Relaxed crystal structures

Sc2NiPtP2 (Pmn21), relaxed in r2SCAN:
{"group": "Pmn2_1", "cell": {"a": 3.797, "b": 6.441, "c": 7.281}, "sites": [["Sc", "2a", 0, 0.7823, 0.686], ["Sc", "2a", 0, 0.2744, 0.8244], ["Ni", "2a", 0, 0.8968, 0.0681], ["Pt", "2a", 0, 0.3888, 0.4449], ["P", "2a", 0, 0.5068, 0.1294], ["P", "2a", 0, 0.0033, 0.3796]]}

Sc2NiPdP2 (Pmn21), relaxed in r2SCAN:
{"group": "Pmn2_1", "cell": {"a": 3.778, "b": 6.462, "c": 7.3}, "sites": [["Sc", "2a", 0, 0.7826, 0.686], ["Sc", "2a", 0, 0.2769, 0.8205], ["Ni", "2a", 0, 0.9005, 0.0652], ["Pd", "2a", 0, 0.3833, 0.4435], ["P", "2a", 0, 0.5066, 0.1282], ["P", "2a", 0, 0.0005, 0.3796]]}

Sc2NiPtP2 (Pmc21), relaxed in r2SCAN:
{"group": "Pmc2_1", "cell": {"a": 3.774, "b": 7.263, "c": 6.483}, "sites": [["Sc", "2a", 0, 0.427, 0.028], ["Sc", "2b", 0.5, 0.0626, 0.9732], ["Ni", "2a", 0, 0.8048, 0.147], ["Pt", "2b", 0.5, 0.6818, 0.8524], ["P", "2a", 0, 0.8896, 0.7511], ["P", "2b", 0.5, 0.6418, 0.2402]]}

MgTiNi2Bi2 (P-4m2), relaxed in r2SCAN:
{"group": "P-4m2", "cell": {"a": 4.321, "c": 6.103}, "sites": [["Mg", "1a", 0, 0, 0], ["Ti", "1c", 0.5, 0.5, 0.5], ["Bi", "1b", 0.5, 0.5, 0], ["Bi", "1d", 0, 0, 0.5], ["Ni", "2g", 0, 0.5, 0.2677]]}

ScVNi2Sn2 (P-4m2), relaxed in r2SCAN:
{"group": "P-4m2", "cell": {"a": 4.206, "c": 5.937}, "sites": [["Sc", "1a", 0, 0, 0], ["V", "1c", 0.5, 0.5, 0.5], ["Sn", "1b", 0.5, 0.5, 0], ["Sn", "1d", 0, 0, 0.5], ["Ni", "2g", 0, 0.5, 0.2692]]}

ZrNi2ZnBi2 (P-4m2), relaxed in r2SCAN:
{"group": "P-4m2", "cell": {"a": 4.363, "c": 6.183}, "sites": [["Zn", "1a", 0, 0, 0], ["Zr", "1c", 0.5, 0.5, 0.5], ["Bi", "1b", 0.5, 0.5, 0], ["Bi", "1d", 0, 0, 0.5], ["Ni", "2g", 0, 0.5, 0.2541]]}

MgZrNi2Bi2 (P-4m2), relaxed in r2SCAN:
{"group": "P-4m2", "cell": {"a": 4.403, "c": 6.216}, "sites": [["Mg", "1a", 0, 0, 0], ["Zr", "1c", 0.5, 0.5, 0.5], ["Bi", "1b", 0.5, 0.5, 0], ["Bi", "1d", 0, 0, 0.5], ["Ni", "2g", 0, 0.5, 0.2621]]}

CaZrNi2Bi2 (P-4m2), relaxed in r2SCAN:
{"group": "P-4m2", "cell": {"a": 4.499, "c": 6.332}, "sites": [["Ca", "1a", 0, 0, 0], ["Zr", "1c", 0.5, 0.5, 0.5], ["Bi", "1b", 0.5, 0.5, 0], ["Bi", "1d", 0, 0, 0.5], ["Ni", "2g", 0, 0.5, 0.2766]]}

Sc2NiPtP2 (P21/m), relaxed in r2SCAN:
{"group": "P2_1/m", "cell": {"a": 6.478, "b": 3.783, "c": 7.251, "beta": 89.07}, "sites": [["Sc", "2e", 0.0302, 0.25, 0.6834], ["Sc", "2e", 0.5212, 0.25, 0.8185], ["Ni", "2e", 0.1354, 0.25, 0.0549], ["Pt", "2e", 0.6579, 0.25, 0.4328], ["P", "2e", 0.7686, 0.25, 0.1056], ["P", "2e", 0.2472, 0.25, 0.3566]]}
